Relaxed crystal structures

Au4S (P-43m), relaxed in r2SCAN+rVV10:
{"group": "P-43m", "cell": {"a": 4.623}, "sites": [["Au", "4e", 0.2913, 0.2913, 0.2913], ["S", "1a", 0, 0, 0]]}

Au4S (Pm), relaxed in r2SCAN+rVV10:
{"group": "Pm", "cell": {"a": 4.386, "b": 3.589, "c": 18.612, "beta": 92.26}, "sites": [["S", "1b", 0, 0.5, 0], ["Au", "1a", 0.2404, 0, 0.0649], ["S", "1b", 0.4632, 0.5, 0.1334], ["Au", "1b", 0.121, 0.5, 0.2235], ["S", "1b", 0.7762, 0.5, 0.313], ["Au", "1a", 0.6407, 0, 0.4022], ["Au", "1b", 0.1602, 0.5, 0.4104], ["Au", "1b", 0.6006, 0.5, 0.5215], ["Au", "1a", 0.1001, 0, 0.5285], ["Au", "1a", 0.5781, 0, 0.6408], ["Au", "1b", 0.0727, 0.5, 0.6453], ["Au", "1b", 0.601, 0.5, 0.7601], ["Au", "1a", 0.1085, 0, 0.7625], ["Au", "1a", 0.6811, 0, 0.8771], ["Au", "1b", 0.1955, 0.5, 0.8814]]}

Au4S (Pm), relaxed in r2SCAN+rVV10:
{"group": "Pm", "cell": {"a": 4.437, "b": 3.501, "c": 95.177, "beta": 88.8}, "sites": [["S", "1b", 0, 0.5, 0], ["Au", "1a", 0.2314, 0, 0.0126], ["S", "1b", 0.4453, 0.5, 0.026], ["Au", "1b", 0.0977, 0.5, 0.0442], ["S", "1b", 0.7519, 0.5, 0.0625], ["Au", "1a", 0.9629, 0, 0.076], ["S", "1b", 0.1739, 0.5, 0.0894], ["Au", "1b", 0.8293, 0.5, 0.1078], ["S", "1b", 0.4848, 0.5, 0.1261], ["Au", "1a", 0.6957, 0, 0.1395], ["S", "1b", 0.9065, 0.5, 0.153], ["Au", "1b", 0.5621, 0.5, 0.1713], ["S", "1b", 0.2177, 0.5, 0.1897], ["Au", "1a", 0.4286, 0, 0.2031], ["S", "1b", 0.6394, 0.5, 0.2165], ["Au", "1b", 0.295, 0.5, 0.2349], ["S", "1b", 0.9506, 0.5, 0.2533], ["Au", "1a", 0.1615, 0, 0.2667], ["S", "1b", 0.3723, 0.5, 0.2801], ["Au", "1b", 1.0279, 0.5, 0.2985], ["S", "1b", 0.6835, 0.5, 0.3168], ["Au", "1a", 0.8944, 0, 0.3303], ["S", "1b", 1.1053, 0.5, 0.3437], ["Au", "1b", 0.7607, 0.5, 0.362], ["S", "1b", 0.4163, 0.5, 0.3804], ["Au", "1a", 0.6266, 0, 0.3939], ["S", "1b", 0.834, 0.5, 0.4074], ["Au", "1b", 0.4794, 0.5, 0.4254], ["S", "1b", 1.1087, 0.5, 0.4425], ["Au", "1a", 0.95, 0, 0.4603], ["Au", "1b", 0.4658, 0.5, 0.4617], ["Au", "1b", 0.8734, 0.5, 0.4837], ["Au", "1a", 0.3721, 0, 0.4851], ["Au", "1a", 0.8032, 0, 0.5075], ["Au", "1b", 0.2978, 0.5, 0.5082], ["Au", "1b", 0.719, 0.5, 0.531], ["Au", "1a", 0.2178, 0, 0.5315], ["Au", "1a", 0.6395, 0, 0.5546], ["Au", "1b", 0.1376, 0.5, 0.5548], ["Au", "1b", 0.5645, 0.5, 0.578], ["Au", "1a", 0.0648, 0, 0.5781], ["Au", "1a", 0.5177, 0, 0.6014], ["Au", "1b", 0.0173, 0.5, 0.6015], ["Au", "1b", 0.5501, 0.5, 0.6248], ["Au", "1a", 0.0498, 0, 0.6249], ["Au", "1a", 0.6066, 0, 0.6483], ["Au", "1b", 0.1068, 0.5, 0.6482], ["Au", "1b", 0.6686, 0.5, 0.6717], ["Au", "1a", 0.1684, 0, 0.6717], ["Au", "1a", 0.7314, 0, 0.6951], ["Au", "1b", 0.2315, 0.5, 0.6951], ["Au", "1b", 0.794, 0.5, 0.7185], ["Au", "1a", 0.294, 0, 0.7185], ["Au", "1a", 0.8555, 0, 0.7419], ["Au", "1b", 0.3554, 0.5, 0.7419], ["Au", "1b", 0.9121, 0.5, 0.7653], ["Au", "1a", 0.4119, 0, 0.7653], ["Au", "1a", 0.947, 0, 0.7887], ["Au", "1b", 0.4471, 0.5, 0.7887], ["Au", "1b", 0.904, 0.5, 0.8121], ["Au", "1a", 0.4043, 0, 0.8121], ["Au", "1a", 0.8308, 0, 0.8355], ["Au", "1b", 0.3306, 0.5, 0.8355], ["Au", "1b", 0.7499, 0.5, 0.8589], ["Au", "1a", 0.2501, 0, 0.8589], ["Au", "1a", 0.6705, 0, 0.8823], ["Au", "1b", 0.1699, 0.5, 0.8823], ["Au", "1b", 0.5987, 0.5, 0.9056], ["Au", "1a", 0.0991, 0, 0.9058], ["Au", "1a", 0.5594, 0, 0.9289], ["Au", "1b", 0.058, 0.5, 0.9293], ["Au", "1b", 0.6062, 0.5, 0.9525], ["Au", "1a", 0.1102, 0, 0.9526], ["Au", "1a", 0.681, 0, 0.9757], ["Au", "1b", 0.191, 0.5, 0.9762]]}

Au4S (P-43m), no spin, relaxed in r2SCAN+rVV10:
{"group": "P-43m", "cell": {"a": 4.623}, "sites": [["Au", "4e", 0.2913, 0.2913, 0.2913], ["S", "1a", 0, 0, 0]]}

Au4S (R-3m), relaxed in r2SCAN+rVV10:
{"group": "R-3m", "cell": {"a": 6.533, "c": 32.344}, "sites": [["S", "6c", 0, 0, 0.0572], ["Au", "6c", 0, 0, 0.128], ["S", "6c", 0, 0, 0.1983], ["Au", "6c", 0, 0, 0.3727], ["Au", "18h", 0.8611, 0.1389, 0.3018], ["Au", "18h", 0.1388, 0.8612, 0.4431]]}

Au4S (Cmme), relaxed in r2SCAN+rVV10:
{"group": "Cmme", "cell": {"a": 7.397, "b": 6.478, "c": 70.043}, "sites": [["Au", "4c", 0, 0, 0], ["Au", "8n", 0.25, 0.25, 0.0419], ["Au", "8m", 0, 0, 0.0839], ["Au", "8n", 0.25, 0.25, 0.1258], ["Au", "8m", 0, 0, 0.1677], ["Au", "8n", 0.25, 0.25, 0.2096], ["Au", "8m", 0, -0.0003, 0.2516], ["Au", "8n", 0.2501, 0.25, 0.2935], ["Au", "8m", 0, 0.0371, 0.3335], ["Au", "8n", 0.2492, 0.25, 0.3556], ["Au", "8m", 0, -0.0078, 0.3758], ["Au", "8n", 0.247, 0.25, 0.3968], ["Au", "8m", 0, 0.0015, 0.4174], ["Au", "8n", 0.2526, 0.25, 0.4381], ["Au", "8m", 0, 0.0017, 0.4587], ["Au", "8n", 0.25, 0.25, 0.4793], ["Au", "4d", 0, 0, 0.5], ["S", "4g", 0, 0.25, 0.0229], ["S", "4g", 0, 0.75, 0.061], ["S", "4g", 0, 0.25, 0.1067], ["S", "4g", 0, 0.75, 0.1448], ["S", "4g", 0, 0.25, 0.1906], ["S", "4g", 0, 0.75, 0.2287], ["S", "4g", 0, 0.25, 0.2744], ["S", "4g", 0, 0.75, 0.3126]]}

Au4S (Pm), no spin, relaxed in r2SCAN+rVV10:
{"group": "Pm", "cell": {"a": 4.369, "b": 3.631, "c": 25.232, "beta": 91.37}, "sites": [["Au", "1a", 0, 0, 0], ["S", "1b", 0.1112, 0.5, 0.0575], ["Au", "1b", 0.7459, 0.5, 0.1205], ["S", "1b", 0.417, 0.5, 0.1903], ["Au", "1a", 0.6375, 0, 0.2397], ["S", "1b", 0.8523, 0.5, 0.2899], ["Au", "1b", 0.508, 0.5, 0.3571], ["S", "1b", 0.1537, 0.5, 0.4227], ["Au", "1a", 0.0226, 0, 0.4879], ["Au", "1b", 0.5408, 0.5, 0.4934], ["Au", "1b", -0.0141, 0.5, 0.5748], ["Au", "1a", 0.4872, 0, 0.5795], ["Au", "1a", 0.9643, 0, 0.6624], ["Au", "1b", 0.459, 0.5, 0.6644], ["Au", "1b", 0.9531, 0.5, 0.7493], ["Au", "1a", 0.4549, 0, 0.7497], ["Au", "1a", 0.962, 0, 0.8361], ["Au", "1b", 0.4596, 0.5, 0.8351], ["Au", "1b", 0.9757, 0.5, 0.9205], ["Au", "1a", 0.482, 0, 0.9229]]}

Au4S (P-1), relaxed in r2SCAN+rVV10:
{"group": "P-1", "cell": {"a": 4.995, "b": 5.015, "c": 66.169, "alpha": 89.54, "beta": 90.17, "gamma": 80.3}, "sites": [["Au", "1a", 0, 0, 0], ["Au", "1e", 0.5, 0.5, 0], ["Au", "2i", -0.0896, 0.4032, 0.0454], ["Au", "2i", 0.41, 0.9042, 0.0379], ["Au", "2i", 0.0051, 0.9904, 0.0833], ["Au", "2i", 0.5052, 0.4905, 0.0833], ["Au", "2i", 0.1001, 0.5778, 0.1211], ["Au", "2i", 0.6004, 1.077, 0.1287], ["Au", "2i", 0.01, 0.9808, 0.1665], ["Au", "2i", 0.5103, 0.4811, 0.1665], ["Au", "2i", -0.0792, 0.3824, 0.212], ["Au", "2i", 0.4192, 0.8848, 0.2043], ["Au", "2i", 0.0178, 0.9681, 0.2499], ["Au", "2i", 0.5162, 0.4753, 0.2498], ["Au", "2i", 0.1077, 0.5461, 0.2892], ["Au", "2i", 0.5958, 1.0588, 0.2943], ["Au", "2i", 0.7283, 0.4617, 0.3258], ["Au", "2i", -0.0178, 0.9341, 0.3358], ["Au", "2i", 0.2383, 0.3754, 0.3471], ["Au", "2i", 0.5156, 0.841, 0.3579], ["Au", "2i", 0.7604, 0.2921, 0.3676], ["Au", "2i", 0.0331, 0.7459, 0.3786], ["Au", "2i", 0.2842, 0.2027, 0.3895], ["Au", "2i", 0.5481, 0.6562, 0.3998], ["Au", "2i", 0.805, 0.1163, 0.4101], ["Au", "2i", 0.0622, 0.5738, 0.4209], ["Au", "2i", 0.3235, 0.0289, 0.4315], ["Au", "2i", 0.5795, 0.4868, 0.442], ["Au", "2i", 0.8388, 0.9436, 0.4525], ["Au", "2i", 0.0968, 0.3997, 0.463], ["Au", "2i", 0.3546, 0.8575, 0.4738], ["Au", "2i", 0.6123, 0.3144, 0.4841], ["Au", "2i", 0.8718, 0.7708, 0.4946], ["S", "2i", 0.6795, 0.1762, 0.0231], ["S", "2i", 0.1818, 0.6718, 0.0602], ["S", "2i", 0.8286, 0.3092, 0.1063], ["S", "2i", 0.3308, 0.8048, 0.1435], ["S", "2i", 0.6894, 0.1568, 0.1896], ["S", "2i", 0.1922, 0.6517, 0.2267], ["S", "2i", 0.8385, 0.2881, 0.2727], ["S", "2i", 0.3476, 0.7782, 0.3105]]}

Au2S (Cmce), no spin, relaxed in r2SCAN+rVV10:
{"group": "Cmce", "cell": {"a": 6.907, "b": 7.767, "c": 10.397}, "sites": [["Au", "8c", 0.25, 0.25, 0], ["Au", "8f", 0, 0.0815, 0.2274], ["S", "8f", 0, 0.1867, 0.864]]}

Au4S (P-1), relaxed in r2SCAN+rVV10:
{"group": "P-1", "cell": {"a": 6.464, "b": 4.173, "c": 57.278, "alpha": 94.11, "beta": 85.23, "gamma": 93.33}, "sites": [["Au", "1a", 0, 0, 0], ["Au", "2i", 0.9966, 0.3208, 0.0577], ["Au", "2i", 0.9921, 0.6384, 0.1153], ["Au", "2i", 0.9851, -0.0526, 0.1733], ["Au", "2i", 0.4983, 0.1605, 0.0288], ["Au", "2i", 0.4943, 0.4799, 0.0866], ["Au", "2i", 0.4884, 0.7946, 0.1442], ["Au", "2i", 0.4751, 0.0666, 0.2026], ["Au", "2i", 0.9744, 0.2388, 0.2312], ["Au", "2i", 0.2651, 0.7461, 0.2418], ["Au", "2i", 0.5483, 0.2696, 0.2518], ["Au", "2i", 0.8346, 0.7799, 0.2633], ["Au", "2i", 0.1376, 0.2905, 0.2755], ["Au", "2i", 0.4298, 0.8035, 0.2864], ["Au", "2i", 0.7249, 0.3167, 0.297], ["Au", "2i", 1.0161, 0.828, 0.3089], ["Au", "2i", 0.3104, 0.3355, 0.3202], ["Au", "2i", 0.6022, 0.8481, 0.3311], ["Au", "2i", 0.8948, 0.359, 0.3423], ["Au", "2i", 0.1887, 0.8664, 0.3539], ["Au", "2i", 0.4827, 0.378, 0.365], ["Au", "2i", 0.7746, 0.8896, 0.3762], ["Au", "2i", 0.0679, 0.3978, 0.3874], ["Au", "2i", 0.3616, 0.9083, 0.3987], ["Au", "2i", 0.6551, 0.4199, 0.41], ["Au", "2i", 0.9479, 0.9292, 0.4213], ["Au", "2i", 0.241, 0.4392, 0.4324], ["Au", "2i", 0.5339, 0.9498, 0.4437], ["Au", "2i", 0.8276, 0.4595, 0.455], ["Au", "2i", 0.1208, 0.9697, 0.4663], ["Au", "2i", 0.4137, 0.48, 0.4775], ["Au", "2i", 0.7068, 0.9897, 0.4887], ["Au", "1g", 0, 0.5, 0.5], ["S", "2i", 0.2003, 0.3917, 0.0219], ["S", "2i", 0.1967, 0.7124, 0.0796], ["S", "2i", 0.1904, 0.0299, 0.1376], ["S", "2i", 0.1939, 0.3381, 0.1945], ["S", "2i", 0.7963, 0.9293, 0.0358], ["S", "2i", 0.7924, 0.2473, 0.0933], ["S", "2i", 0.7864, 0.5597, 0.1508], ["S", "2i", 0.7748, -0.1813, 0.2074]]}

Au4S (P-1), relaxed in r2SCAN+rVV10:
{"group": "P-1", "cell": {"a": 7.158, "b": 4.896, "c": 48.743, "alpha": 92.95, "beta": 87.32, "gamma": 116.32}, "sites": [["Au", "1a", 0, 0, 0], ["Au", "1d", 0.5, 0, 0], ["Au", "2i", 0.1865, 0.8096, 0.0578], ["Au", "2i", 0.6862, 0.8078, 0.0582], ["Au", "2i", 0.3686, 0.6177, 0.1159], ["Au", "2i", 0.8684, 0.617, 0.1151], ["Au", "2i", 0.5548, 0.3998, 0.172], ["Au", "2i", 1.0445, 0.368, 0.1769], ["Au", "2i", 0.2222, 0.1911, 0.2242], ["Au", "2i", 0.5015, 0.84, 0.2361], ["Au", "2i", 0.7215, 0.5009, 0.2456], ["Au", "2i", 0.913, 0.1422, 0.2593], ["Au", "2i", 0.1331, 0.7768, 0.2684], ["Au", "2i", 0.3451, 0.4187, 0.2791], ["Au", "2i", 0.5545, 0.064, 0.2917], ["Au", "2i", 0.7652, 0.703, 0.3023], ["Au", "2i", 0.9844, 0.362, 0.3148], ["Au", "2i", 0.1944, 1.0051, 0.3252], ["Au", "2i", 0.4077, 0.6475, 0.3366], ["Au", "2i", 0.6196, 0.2908, 0.348], ["Au", "2i", 0.8339, 0.9364, 0.3587], ["Au", "2i", 0.048, 0.5842, 0.3707], ["Au", "2i", 0.2609, 0.2278, 0.3818], ["Au", "2i", 0.4744, 0.8734, 0.393], ["Au", "2i", 0.6881, 0.5194, 0.4041], ["Au", "2i", 0.9007, 0.1626, 0.4154], ["Au", "2i", 0.1136, 0.8077, 0.4269], ["Au", "2i", 0.3279, 0.4535, 0.438], ["Au", "2i", 0.541, 0.0985, 0.4493], ["Au", "2i", 0.7537, 0.7429, 0.4606], ["Au", "2i", 0.967, 0.3874, 0.4718], ["Au", "2i", 0.1804, 0.0333, 0.4831], ["Au", "2i", 0.3932, 0.6779, 0.4944], ["S", "2i", 0.3099, 0.2027, 0.0256], ["S", "2i", 0.4956, 1.0111, 0.0836], ["S", "2i", 0.6798, 0.8149, 0.1415], ["S", "2i", 0.8547, 0.6016, 0.1986], ["S", "2i", 0.8766, 0.6075, 0.0323], ["S", "2i", 1.0609, 0.4155, 0.0899], ["S", "2i", 0.2419, 0.2108, 0.1465], ["S", "2i", 0.3848, 0.9458, 0.1954]]}

Au4S (P21/c), relaxed in r2SCAN+rVV10:
{"group": "P2_1/c", "cell": {"a": 46.37, "b": 4.321, "c": 7.347, "beta": 90.76}, "sites": [["Au", "4e", 0.0234, 0.2501, 0.0012], ["Au", "4e", 0.0234, 0.7502, 0.2513], ["Au", "4e", 0.0701, 0.2502, 0.2538], ["Au", "4e", 0.0702, 0.7502, 0.0038], ["Au", "4e", 0.1168, 0.2496, 0.5063], ["Au", "4e", 0.1172, 0.7499, 0.2564], ["Au", "4e", 0.1632, 0.2498, 0.7588], ["Au", "4e", 0.1641, 0.7491, 0.5091], ["Au", "4e", 0.2094, 0.2464, 0.5112], ["Au", "4e", 0.2116, 0.7492, 0.7615], ["Au", "4e", 0.2551, 0.2474, 0.7631], ["Au", "4e", 0.2595, 0.7502, 0.0133], ["Au", "4e", 0.3129, 0.2505, 0.7769], ["Au", "4e", 0.3659, 0.7463, 0.0522], ["Au", "4e", 0.4199, 0.2487, 0.3301], ["Au", "4e", 0.4733, 0.7483, 0.1102], ["S", "4e", 0.3121, 0.5882, 0.5258], ["S", "4e", 0.3676, 0.0967, 0.3013], ["S", "4e", 0.4197, 0.5997, 0.0804], ["S", "4e", 0.4727, 0.0954, 0.8607]]}
